Relaxed point defects in AgRbSnMgO4 (P21/c)

Each is one defect in a periodic cell, named by the atoms that it adds and removes. Nearby atoms may have rearranged, and its site needn't be the most stable one. Unless it was free, the lattice is the bulk crystal's, which may come from another functional.

Pd in place of one Ag atom (Ag15Mg16O64PdRb16Sn16, charge +3), loosely relaxed in r2SCAN:
128
Lattice="-0.0597 6.3944 -11.0368 0.0597 6.3944 11.0368 12.6266 6.3944 0.0024" pbc="T T T"
O 1.975 7.215 -9.656
O 4.098 8.707 -8.759
Sn 9.439 12.056 -8.759
Sn 3.011 7.134 -7.823
O 8.37 10.444 -7.804
O 2.006 5.615 -6.875
O 1.984 8.743 -6.903
Rb 6.271 8.772 -6.929
O 10.492 11.929 -6.938
Ag 12.581 12.042 -6.884
O 4.101 7.247 -6.004
O 4.101 10.338 -5.984
Sn 9.486 10.35 -6.002
Mg 9.478 13.621 -6.012
O 8.464 8.807 -5.163
Sn 3.032 8.83 -5.069
O 8.4 11.902 -5.077
Mg 3.015 5.552 -5.036
Rb 6.339 7.2 -4.176
O 10.522 10.417 -4.171
O 10.478 13.55 -4.185
Ag 12.544 13.593 -4.151
O 2.048 3.967 -4.107
O 2.007 7.226 -4.142
O 2.025 10.354 -4.137
Rb 6.183 10.385 -4.126
Ag 12.599 16.77 -4.142
Ag -0.007 4.08 -3.96
Mg 9.547 8.735 -3.253
Sn 9.476 12.027 -3.264
Mg 9.498 15.136 -3.272
O 4.147 5.651 -3.204
O 4.121 8.728 -3.241
O 4.137 12.025 -3.204
O 8.36 13.524 -2.382
Mg 3.043 4.035 -2.278
Sn 3.047 7.14 -2.316
O 8.426 7.152 -2.336
Mg 3.021 10.434 -2.305
O 8.427 10.458 -2.295
Ag 12.551 15.188 -1.454
O 2.046 2.349 -1.38
Ag -0.006 5.64 -1.368
O 2.05 5.616 -1.373
Rb 6.193 5.597 -1.359
O 2.013 8.757 -1.402
Rb 6.341 8.778 -1.42
O 10.531 8.832 -1.412
Ag 12.594 8.793 -1.383
Ag -0.008 11.985 -1.376
O 2.047 12.011 -1.366
Rb 6.18 11.967 -1.363
O 10.517 11.988 -1.406
O 10.484 15.19 -1.421
Mg 9.396 13.638 -0.675
Mg 9.544 7.247 -0.508
Sn 9.535 10.355 -0.498
O 4.148 13.634 -0.474
Sn 9.508 16.733 -0.491
O 4.156 3.936 -0.445
O 4.08 7.251 -0.444
O 4.133 10.354 -0.442
Mg 3.039 5.503 0.448
Sn 3.035 8.868 0.404
O 8.433 8.902 0.441
Sn 3.075 2.423 0.451
O 8.421 5.495 0.473
Mg 3.019 11.95 0.472
O 8.561 12.056 0.484
O 8.507 15.158 0.452
O 0.456 6.889 1.214
Rb 6.337 7.202 1.336
O 10.514 7.161 1.336
Rb 6.318 13.581 1.34
Ag 0.023 3.944 1.38
O 2.076 3.939 1.39
Rb 6.162 4.009 1.402
O 1.905 7.188 1.372
Ag 12.577 7.188 1.355
O 1.996 10.333 1.392
Rb 6.161 10.384 1.402
O 10.551 10.469 1.373
Ag 12.581 16.736 1.421
O 10.519 16.806 1.375
O 4.05 8.677 2.236
O 4.101 5.669 2.305
Mg 9.53 8.719 2.268
Sn 9.445 11.903 2.342
O 4.136 12.008 2.311
Mg 9.352 15.304 2.3
Pd 11.946 14.202 2.506
O 8.58 13.564 3.073
Mg 3.029 4.02 3.23
O 8.425 7.138 3.185
Mg 3.029 10.427 3.242
Sn 3.064 7.136 3.274
O 8.394 10.425 3.252
O 10.63 15.147 3.99
Rb 6.341 8.768 4.097
O 10.515 8.83 4.099
Ag 12.584 8.794 4.114
O 10.548 11.927 4.109
Ag 12.609 11.972 4.124
O 2.014 5.619 4.157
Rb 6.214 5.575 4.153
O 2.096 8.765 4.175
Rb 6.185 11.98 4.173
Ag 0.065 9.135 4.674
O 4.164 7.224 5.047
Mg 9.614 13.617 5.04
O 4.196 10.337 5.077
Sn 9.512 10.304 5.096
Mg 3.07 5.538 6.009
Sn 3.134 8.842 6.004
O 8.428 8.819 5.953
O 8.484 11.936 5.955
Rb 6.369 7.185 6.848
O 2.091 7.229 6.904
Rb 6.258 10.397 6.928
O 10.567 10.417 6.891
O 10.583 13.54 6.866
Ag 12.64 13.562 6.934
O 4.206 8.723 7.808
Sn 9.552 12.035 7.811
Sn 3.124 7.134 8.738
O 8.472 10.447 8.747
Rb 6.384 8.79 9.621
O 10.585 11.944 9.648

Pd in place of one Ag atom (Ag15Mg16O64PdRb16Sn16, charge +2, atomic moments summing to 0.9 μB), loosely relaxed in r2SCAN:
128
Lattice="-0.0597 6.3944 -11.0368 0.0597 6.3944 11.0368 12.6266 6.3944 0.0024" pbc="T T T"
O 1.984 7.214 -9.66
O 4.109 8.708 -8.761
Sn 9.437 12.061 -8.757
Sn 3.018 7.134 -7.828
O 8.356 10.454 -7.793
O 2.017 5.614 -6.882
O 1.994 8.743 -6.906
Rb 6.274 8.774 -6.929
O 10.488 11.925 -6.931
Ag 12.585 12.031 -6.893
O 4.111 7.244 -6.007
O 4.116 10.332 -5.979
Sn 9.474 10.346 -5.999
Mg 9.481 13.622 -6.01
Sn 3.033 8.828 -5.072
O 8.444 8.817 -5.142
O 8.393 11.908 -5.071
Mg 3.021 5.551 -5.044
Rb 6.335 7.203 -4.173
O 10.516 10.417 -4.174
O 10.472 13.553 -4.179
Ag 12.543 13.59 -4.155
O 2.054 3.966 -4.118
O 2.012 7.224 -4.149
O 2.03 10.353 -4.139
Rb 6.19 10.388 -4.122
Ag 12.595 16.772 -4.13
Ag -0.009 4.054 -4.023
Sn 9.473 12.027 -3.258
Mg 9.497 15.141 -3.265
O 4.153 5.652 -3.208
O 4.124 8.726 -3.244
Mg 9.537 8.743 -3.24
O 4.144 12.028 -3.207
O 8.355 13.528 -2.381
Mg 3.041 4.034 -2.284
Sn 3.045 7.137 -2.318
O 8.412 7.155 -2.325
Mg 3.021 10.432 -2.306
O 8.421 10.462 -2.288
O 2.05 2.348 -1.385
Ag -0.007 5.62 -1.392
O 2.056 5.61 -1.383
Rb 6.189 5.599 -1.355
O 2.015 8.757 -1.409
Rb 6.341 8.781 -1.418
O 10.52 8.839 -1.404
Ag 12.588 8.795 -1.382
O 2.051 12.01 -1.373
Rb 6.183 11.97 -1.357
O 10.517 11.988 -1.412
O 10.478 15.2 -1.409
Ag 12.55 15.189 -1.445
Ag 12.616 18.38 -1.371
Mg 9.403 13.639 -0.666
Mg 9.535 7.255 -0.498
Sn 9.533 10.367 -0.482
O 4.152 13.634 -0.481
Sn 9.501 16.741 -0.474
O 4.159 3.933 -0.448
O 4.08 7.25 -0.448
O 4.142 10.347 -0.447
Mg 3.027 5.509 0.448
Sn 3.029 8.865 0.405
O 8.422 8.906 0.44
Sn 3.074 2.422 0.451
O 8.405 5.511 0.476
Mg 3.023 11.945 0.47
O 8.584 12.064 0.495
O 8.491 15.161 0.456
O 0.424 6.811 1.14
Rb 6.337 7.209 1.336
O 10.502 7.174 1.343
Rb 6.338 13.577 1.341
O 2.084 3.937 1.39
Ag 0.025 3.95 1.378
Rb 6.167 4.01 1.401
O 1.89 7.193 1.375
Ag 12.575 7.195 1.351
O 2.02 10.343 1.388
Rb 6.198 10.401 1.399
O 10.557 10.453 1.375
Ag 12.587 16.727 1.426
O 10.502 16.819 1.38
O 4.059 8.676 2.233
O 4.106 5.669 2.298
Mg 9.535 8.749 2.275
O 4.156 12.014 2.31
Mg 9.347 15.3 2.306
Sn 9.531 11.965 2.357
Pd 11.827 14.038 2.443
O 8.542 13.57 3.109
Mg 3.033 4.021 3.228
O 8.418 7.143 3.192
Mg 3.04 10.428 3.232
O 8.43 10.457 3.242
Sn 3.059 7.134 3.265
O 10.601 15.129 4
Rb 6.357 8.777 4.09
O 10.515 8.822 4.115
Ag 12.586 8.788 4.119
O 2.047 5.612 4.17
Rb 6.214 5.584 4.153
O 2.101 8.77 4.171
O 10.55 11.929 4.186
Rb 6.223 11.985 4.166
Ag 12.627 11.958 4.197
Ag 0.047 9.085 4.542
O 4.176 7.234 5.039
O 4.209 10.339 5.072
Sn 9.507 10.315 5.089
Mg 9.589 13.615 5.061
Mg 3.076 5.538 6.006
Sn 3.137 8.844 5.994
O 8.42 8.827 5.952
O 8.46 11.934 5.984
Rb 6.374 7.19 6.846
O 2.096 7.232 6.897
Rb 6.257 10.4 6.933
O 10.555 10.418 6.903
O 10.57 13.551 6.885
Ag 12.635 13.577 6.927
O 4.209 8.722 7.804
Sn 9.542 12.038 7.819
Sn 3.121 7.134 8.732
O 8.464 10.451 8.762
Rb 6.387 8.79 9.623
O 10.577 11.95 9.655

Pd in place of one Ag atom (Ag31Mg32O128PdRb32Sn32, charge +1), relaxed in r2SCAN:
256
Lattice="-12.567 0 11.0344 -12.6863 0 -11.0391 0.0597 -12.7888 11.0368" pbc="T T T"
Ag -12.684 -3.992 -6.912
O -14.735 -0.836 -6.893
Ag -12.642 -0.797 -6.895
O -10.576 -0.77 -6.892
Sn -15.754 -2.445 -5.972
Mg -9.588 -0.845 -5.052
O -16.824 -0.858 -5.033
Ag -12.67 -5.596 -4.151
O -14.734 -5.625 -4.147
O -10.577 -5.558 -4.149
O -14.719 -2.356 -4.131
Ag -12.627 -2.396 -4.129
O -10.562 -2.428 -4.13
O -8.471 -4.06 -3.246
Mg -15.71 -4.039 -3.23
O -8.465 -0.75 -3.199
Sn -15.739 -0.75 -3.212
O -16.822 -5.641 -2.31
Sn -9.541 -5.645 -2.316
Mg -9.573 -2.359 -2.293
O -16.806 -2.328 -2.269
Ag -12.655 -10.39 -1.388
O -14.705 -7.229 -1.376
Ag -12.612 -7.196 -1.371
O -10.546 -7.163 -1.376
Rb -18.876 -4.004 -1.417
O -14.715 -3.96 -1.387
Ag -12.653 -3.999 -1.393
O -10.565 -4.033 -1.386
Rb -6.245 -4.004 -1.415
O -14.695 -0.826 -1.366
O -10.557 -0.768 -1.365
Rb -19.024 -0.807 -1.35
Ag -12.613 -0.753 -1.297
Rb -6.391 -0.805 -1.344
Sn -15.726 -8.838 -0.451
Mg -15.695 -5.55 -0.469
O -8.457 -5.532 -0.489
O -21.069 -2.45 -0.454
Sn -15.722 -2.439 -0.453
O -8.449 -2.447 -0.449
Sn -3.099 -2.445 -0.449
Sn -9.526 -3.952 0.446
O -4.182 -3.947 0.448
O -16.799 -7.252 0.482
Mg -9.557 -7.239 0.465
O -16.801 -3.931 0.45
O -4.172 -0.86 0.482
Mg -22.183 -0.844 0.464
O -16.772 -0.837 0.488
Mg -9.553 -0.847 0.465
Rb -18.858 -5.586 1.342
Rb -6.232 -5.588 1.345
O -14.706 -12.019 1.37
Ag -12.64 -11.99 1.367
O -10.545 -11.953 1.372
O -14.691 -8.752 1.383
Ag -12.597 -8.796 1.388
O -10.53 -8.824 1.385
O -14.705 -5.62 1.371
Ag -12.64 -5.595 1.368
O -10.548 -5.554 1.37
O -23.156 -2.43 1.382
Rb -19.008 -2.386 1.405
O -10.537 -2.419 1.384
Rb -6.375 -2.388 1.413
O -2.064 -2.359 1.385
O -14.676 -2.348 1.383
Ag -12.592 -2.327 1.384
O -8.439 -10.453 2.274
Mg -15.681 -10.433 2.288
Sn -15.711 -7.146 2.307
O -8.428 -7.141 2.307
O -21.065 -4.061 2.269
O -8.445 -4.051 2.269
Mg -15.679 -4.042 2.291
Mg -3.054 -4.038 2.291
Sn -15.708 -0.757 2.312
Sn -3.083 -0.751 2.309
O -21.053 -0.748 2.308
O -8.445 -0.738 2.299
O -16.795 -12.041 3.205
Sn -9.512 -12.038 3.207
O -16.783 -8.73 3.242
Mg -9.541 -8.75 3.225
Sn -22.137 -5.643 3.202
O -16.792 -5.644 3.207
Sn -9.512 -5.643 3.206
O -4.164 -5.649 3.209
Mg -22.167 -2.355 3.223
Mg -9.54 -2.359 3.224
O -16.775 -2.333 3.239
O -4.157 -2.335 3.245
Rb -18.839 -10.4 4.102
O -14.69 -10.359 4.13
Ag -12.625 -10.389 4.122
O -10.531 -10.43 4.133
Rb -6.219 -10.401 4.102
O -14.676 -7.23 4.142
Ag -12.582 -7.196 4.145
O -10.516 -7.164 4.143
O -23.157 -4.037 4.128
Rb -18.845 -4.003 4.101
O -14.686 -3.96 4.128
Ag -12.624 -3.998 4.125
O -10.535 -4.031 4.127
Rb -6.215 -4.005 4.105
O -2.063 -3.967 4.131
O -14.664 -0.828 4.134
Ag -12.583 -0.766 4.088
O -10.528 -0.769 4.136
Rb -18.989 -7.201 4.168
Rb -6.366 -7.202 4.171
Rb -18.992 -0.805 4.166
Rb -6.362 -0.806 4.168
Mg -15.665 -11.944 5.046
O -8.425 -11.93 5.038
Mg -15.665 -5.553 5.048
O -21.053 -5.538 5.027
O -8.425 -5.531 5.029
O -21.047 -8.853 5.058
Sn -15.696 -8.839 5.067
O -8.413 -8.846 5.071
Sn -3.068 -8.837 5.069
Mg -3.039 -5.549 5.052
O -21.039 -2.449 5.068
Sn -15.694 -2.444 5.069
O -8.42 -2.443 5.061
O -16.779 -10.341 5.964
Sn -9.498 -10.345 5.966
O -4.145 -10.343 5.955
O -16.768 -7.257 6.004
O -4.138 -7.255 6.002
Mg -22.154 -7.238 5.98
Mg -9.527 -7.238 5.984
Sn -22.124 -3.95 5.962
O -16.775 -3.944 5.962
Sn -9.497 -3.949 5.963
O -4.151 -3.941 5.97
O -16.761 -0.855 5.989
Mg -9.527 -0.845 5.987
Rb -18.828 -11.981 6.862
O -14.671 -12.017 6.892
Ag -12.61 -11.989 6.881
O -10.522 -11.955 6.897
Rb -6.203 -11.982 6.864
O -23.131 -8.825 6.897
Rb -18.975 -8.785 6.926
O -14.66 -8.756 6.905
Ag -12.568 -8.797 6.908
O -10.503 -8.826 6.906
Rb -6.349 -8.786 6.931
O -2.033 -8.755 6.899
Rb -18.828 -5.586 6.861
O -14.675 -5.625 6.889
Ag -12.609 -5.596 6.885
O -10.516 -5.558 6.889
Rb -6.201 -5.588 6.864
Rb -18.975 -2.388 6.928
O -14.659 -2.357 6.897
Ag -12.567 -2.397 6.904
O -10.503 -2.428 6.9
Rb -6.351 -2.39 6.928
O -21.04 -10.455 7.784
O -8.417 -10.454 7.802
Mg -15.652 -10.433 7.804
Mg -3.023 -10.433 7.809
O -21.026 -7.146 7.82
Sn -15.68 -7.148 7.826
O -8.4 -7.143 7.828
Sn -3.054 -7.144 7.832
O -8.411 -4.056 7.787
Mg -15.651 -4.041 7.809
Sn -15.68 -0.75 7.825
O -8.399 -0.746 7.826
Sn -22.109 -12.039 8.725
O -16.758 -12.04 8.726
Sn -9.484 -12.038 8.725
O -4.137 -12.039 8.72
Mg -22.139 -8.75 8.741
Mg -9.513 -8.747 8.741
O -16.762 -5.652 8.726
Sn -9.482 -5.642 8.724
Mg -9.511 -2.355 8.743
O -16.747 -8.74 8.767
O -4.126 -8.731 8.759
O -16.752 -2.335 8.756
O -23.128 -10.43 9.645
Rb -18.816 -10.4 9.624
Rb -6.186 -10.401 9.626
O -2.035 -10.359 9.648
O -14.661 -3.966 9.648
Ag -12.596 -3.993 9.645
O -10.502 -4.037 9.648
O -14.653 -10.368 9.655
Ag -12.6 -10.434 9.711
O -10.515 -10.435 9.658
Rb -18.964 -7.202 9.685
O -14.642 -7.238 9.665
Ag -12.552 -7.189 9.663
O -10.49 -7.168 9.663
Rb -6.335 -7.202 9.69
O -14.647 -0.836 9.658
Ag -12.553 -0.799 9.668
O -10.488 -0.771 9.661
O -21.02 -11.929 10.547
O -8.396 -5.535 10.548
Mg -15.639 -11.947 10.561
O -8.415 -11.936 10.565
Mg -3.009 -11.944 10.568
O -21.009 -8.845 10.582
Sn -15.666 -8.841 10.587
O -8.393 -8.847 10.588
Mg -15.635 -5.551 10.567
O -16.727 -10.358 11.49
Sn -22.094 -10.345 11.481
Sn -9.469 -10.344 11.48
O -4.124 -10.338 11.483
O -16.735 -7.265 11.523
Mg -9.5 -7.235 11.501
Sn -9.467 -3.95 11.482
Rb -18.807 -11.982 12.378
O -14.575 -12.021 12.416
Pd -12.579 -11.991 12.422
O -10.545 -11.951 12.414
Rb -6.164 -11.981 12.384
Ag -12.542 -8.867 12.43
Rb -18.95 -8.787 12.444
O -14.624 -8.765 12.421
O -10.485 -8.832 12.421
O -14.645 -5.63 12.407
Ag -12.579 -5.598 12.404
O -10.487 -5.562 12.408
Ag -12.537 -2.396 12.423
Rb -6.317 -8.787 12.45
O -8.398 -10.464 13.3
Mg -15.622 -10.425 13.326
O -8.375 -7.152 13.342
Sn -15.65 -7.146 13.345
O -16.711 -12.032 14.22
Sn -9.454 -12.036 14.247
O -16.717 -8.734 14.277
Mg -9.483 -8.747 14.262
Ag -12.569 -10.427 15.1
O -14.623 -10.364 15.156
O -10.485 -10.434 15.157
O -14.61 -7.235 15.178
Ag -12.521 -7.191 15.182
O -10.461 -7.168 15.178
Mg -15.604 -11.944 16.085
O -8.374 -11.932 16.063
Sn -9.44 -10.346 17.002
O -14.611 -12.018 17.92
Ag -12.55 -11.993 17.927
O -10.461 -11.954 17.921
Ag -12.509 -8.795 17.941

Pd in place of one Ag atom (Ag31Mg32O128PdRb32Sn32, charge -1), relaxed in r2SCAN:
256
Lattice="-12.567 0 11.0344 -12.6863 0 -11.0391 0.0597 -12.7888 11.0368" pbc="T T T"
Ag -12.686 -4.002 -6.91
O -14.737 -0.836 -6.895
Ag -12.64 -0.798 -6.881
O -10.571 -0.771 -6.893
Sn -15.759 -2.443 -5.966
Mg -9.58 -0.842 -5.05
O -16.831 -0.86 -5.038
Ag -12.67 -5.596 -4.152
O -14.74 -5.623 -4.148
O -10.572 -5.559 -4.145
O -14.723 -2.361 -4.135
Ag -12.625 -2.388 -4.109
O -10.555 -2.429 -4.135
O -8.465 -4.058 -3.246
Mg -15.714 -4.038 -3.226
Sn -15.746 -0.752 -3.206
O -8.445 -0.748 -3.22
O -16.828 -5.648 -2.314
Sn -9.537 -5.64 -2.308
Mg -9.566 -2.351 -2.292
O -16.824 -2.344 -2.282
Ag -12.656 -10.389 -1.4
O -14.71 -7.23 -1.377
Ag -12.612 -7.187 -1.372
O -10.543 -7.166 -1.374
Rb -18.875 -4.005 -1.416
O -14.727 -3.965 -1.389
Ag -12.657 -3.971 -1.38
O -10.558 -4.035 -1.388
Rb -6.247 -4.007 -1.414
Rb -19.016 -0.807 -1.35
O -14.729 -0.839 -1.379
O -10.52 -0.774 -1.38
Rb -6.394 -0.811 -1.35
Ag -12.61 -0.72 -1.238
Sn -15.731 -8.838 -0.452
Mg -15.699 -5.547 -0.471
O -8.449 -5.538 -0.485
O -21.068 -2.451 -0.452
O -8.427 -2.458 -0.457
Sn -3.104 -2.444 -0.45
Sn -15.735 -2.442 -0.447
O -16.822 -3.954 0.442
Sn -9.519 -3.947 0.449
O -4.185 -3.944 0.449
O -16.801 -7.255 0.482
Mg -9.554 -7.237 0.467
O -16.816 -0.861 0.481
O -4.172 -0.86 0.486
Mg -22.179 -0.844 0.463
Mg -9.564 -0.838 0.468
Rb -18.858 -5.588 1.344
Rb -6.231 -5.587 1.346
O -14.709 -12.019 1.371
Ag -12.64 -11.99 1.367
O -10.544 -11.953 1.372
O -14.693 -8.753 1.383
Ag -12.596 -8.789 1.388
O -10.527 -8.825 1.385
O -14.711 -5.625 1.37
Ag -12.64 -5.571 1.37
O -10.542 -5.56 1.374
O -23.154 -2.429 1.382
Rb -18.999 -2.392 1.411
O -14.712 -2.367 1.382
O -10.503 -2.434 1.389
Rb -6.381 -2.391 1.411
O -2.067 -2.359 1.385
Ag -12.588 -2.26 1.39
O -8.438 -10.452 2.272
Mg -15.685 -10.433 2.29
Sn -15.715 -7.144 2.307
O -8.425 -7.146 2.309
O -21.063 -4.058 2.271
O -8.425 -4.067 2.278
Mg -15.684 -4.033 2.286
Mg -3.057 -4.041 2.292
Sn -3.09 -0.752 2.311
O -21.053 -0.75 2.305
Sn -15.698 -0.742 2.301
O -8.408 -0.749 2.309
O -16.794 -12.04 3.207
Sn -9.504 -12.037 3.207
O -16.784 -8.73 3.241
Mg -9.538 -8.75 3.226
Sn -22.134 -5.646 3.205
O -16.797 -5.645 3.205
Sn -9.505 -5.642 3.207
O -4.173 -5.642 3.208
Mg -22.164 -2.356 3.223
O -16.793 -2.339 3.242
Mg -9.532 -2.35 3.225
O -4.157 -2.337 3.244
Ag -12.579 -0.738 4.048
Rb -18.849 -10.398 4.103
O -14.695 -10.36 4.13
Ag -12.625 -10.389 4.133
O -10.529 -10.43 4.131
Rb -6.213 -10.398 4.106
O -14.679 -7.23 4.142
Ag -12.582 -7.186 4.15
O -10.513 -7.164 4.144
O -23.155 -4.036 4.129
Rb -18.843 -4.005 4.103
O -14.694 -3.967 4.129
Ag -12.623 -3.97 4.112
O -10.524 -4.036 4.133
Rb -6.215 -4.003 4.105
O -2.069 -3.964 4.133
Rb -18.988 -7.202 4.169
Rb -6.365 -7.2 4.171
Rb -18.984 -0.808 4.169
O -14.697 -0.838 4.151
O -10.49 -0.776 4.151
Rb -6.366 -0.808 4.173
O -8.42 -11.929 5.028
Mg -3.041 -5.553 5.048
O -21.047 -5.534 5.031
Mg -15.667 -5.547 5.048
O -8.42 -5.538 5.035
Mg -15.667 -11.946 5.052
O -21.028 -8.836 5.07
Sn -15.701 -8.838 5.068
O -8.411 -8.844 5.067
Sn -3.077 -8.84 5.068
O -21.037 -2.451 5.063
O -8.399 -2.458 5.074
Sn -15.702 -2.442 5.062
O -16.781 -10.339 5.964
Sn -9.491 -10.346 5.969
O -4.165 -10.337 5.977
O -16.772 -7.252 5.998
O -4.148 -7.251 6.004
Mg -22.15 -7.24 5.983
Mg -9.525 -7.24 5.985
Sn -22.119 -3.951 5.964
Sn -9.491 -3.951 5.966
O -16.784 -3.946 5.965
O -4.155 -3.947 5.966
O -16.781 -0.862 6.01
Mg -9.522 -0.843 5.979
Rb -18.831 -11.982 6.859
O -14.679 -12.02 6.889
Ag -12.609 -11.991 6.914
O -10.51 -11.953 6.889
Rb -6.202 -11.982 6.864
O -23.123 -8.825 6.9
Rb -18.976 -8.786 6.929
O -14.666 -8.753 6.9
Ag -12.567 -8.807 6.929
O -10.496 -8.824 6.904
Rb -6.347 -8.782 6.929
O -2.038 -8.753 6.905
Rb -18.829 -5.589 6.862
O -14.68 -5.626 6.889
Ag -12.611 -5.595 6.885
O -10.514 -5.559 6.891
Rb -6.203 -5.585 6.865
Rb -18.974 -2.393 6.927
O -14.665 -2.359 6.902
Ag -12.566 -2.385 6.884
O -10.495 -2.43 6.904
Rb -6.344 -2.389 6.932
O -21.032 -10.451 7.791
O -8.397 -10.452 7.782
Mg -15.655 -10.434 7.811
Mg -3.03 -10.434 7.808
O -21.023 -7.141 7.827
Sn -15.687 -7.147 7.828
O -8.395 -7.144 7.827
Sn -3.059 -7.147 7.825
O -8.406 -4.06 7.795
Mg -15.654 -4.038 7.804
Sn -15.687 -0.752 7.824
O -8.395 -0.751 7.826
Sn -22.103 -12.036 8.718
O -16.778 -12.04 8.716
Sn -9.472 -12.038 8.73
O -4.139 -12.041 8.73
Mg -22.136 -8.75 8.738
Mg -9.508 -8.756 8.749
O -16.769 -5.642 8.722
Sn -9.478 -5.646 8.726
Mg -9.508 -2.356 8.743
O -16.767 -8.723 8.753
O -4.13 -8.729 8.764
O -16.756 -2.339 8.761
O -23.126 -10.43 9.648
Rb -18.812 -10.4 9.619
O -14.686 -10.354 9.64
O -10.481 -10.43 9.643
Rb -6.19 -10.397 9.621
O -14.666 -3.966 9.647
Ag -12.596 -3.999 9.642
O -2.039 -10.359 9.65
Rb -18.961 -7.202 9.688
O -14.653 -7.229 9.659
Ag -12.553 -7.215 9.675
O -10.483 -7.165 9.662
Rb -6.335 -7.201 9.689
O -10.499 -4.036 9.651
O -14.648 -0.836 9.661
Ag -12.551 -0.799 9.659
O -10.482 -0.769 9.661
Ag -12.601 -10.455 9.754
O -21.02 -11.93 10.547
O -8.373 -11.927 10.548
Mg -15.624 -11.945 10.572
Mg -3.013 -11.946 10.569
O -21.009 -8.844 10.584
Sn -15.676 -8.842 10.585
O -8.373 -8.844 10.585
Mg -15.64 -5.553 10.566
O -8.391 -5.536 10.552
Sn -9.474 -10.351 11.489
Sn -22.088 -10.345 11.48
O -16.767 -10.336 11.483
O -4.123 -10.339 11.486
O -16.751 -7.246 11.513
Mg -9.494 -7.246 11.504
Sn -9.462 -3.953 11.485
Rb -18.79 -11.981 12.38
O -14.646 -12.016 12.404
Pd -12.58 -11.989 12.423
O -10.479 -11.956 12.406
Rb -6.18 -11.983 12.382
Ag -12.54 -8.923 12.429
Rb -18.941 -8.784 12.447
O -10.45 -8.817 12.425
Rb -6.323 -8.783 12.447
O -14.656 -8.747 12.419
O -14.651 -5.623 12.406
Ag -12.581 -5.623 12.401
O -10.482 -5.559 12.409
Ag -12.537 -2.403 12.425
O -8.362 -10.453 13.311
Mg -15.608 -10.44 13.322
Sn -15.659 -7.147 13.342
O -8.356 -7.136 13.348
O -16.749 -12.043 14.243
Sn -9.458 -12.04 14.233
Mg -9.476 -8.756 14.259
O -16.74 -8.72 14.283
Ag -12.571 -10.461 15.044
O -14.659 -10.358 15.171
O -10.449 -10.427 15.172
O -14.621 -7.229 15.178
Ag -12.522 -7.218 15.169
O -10.45 -7.165 15.181
Mg -15.613 -11.946 16.08
O -8.352 -11.928 16.073
Sn -9.43 -10.346 16.996
O -14.623 -12.019 17.926
Ag -12.552 -11.992 17.894
O -10.454 -11.953 17.928
Ag -12.507 -8.805 17.921
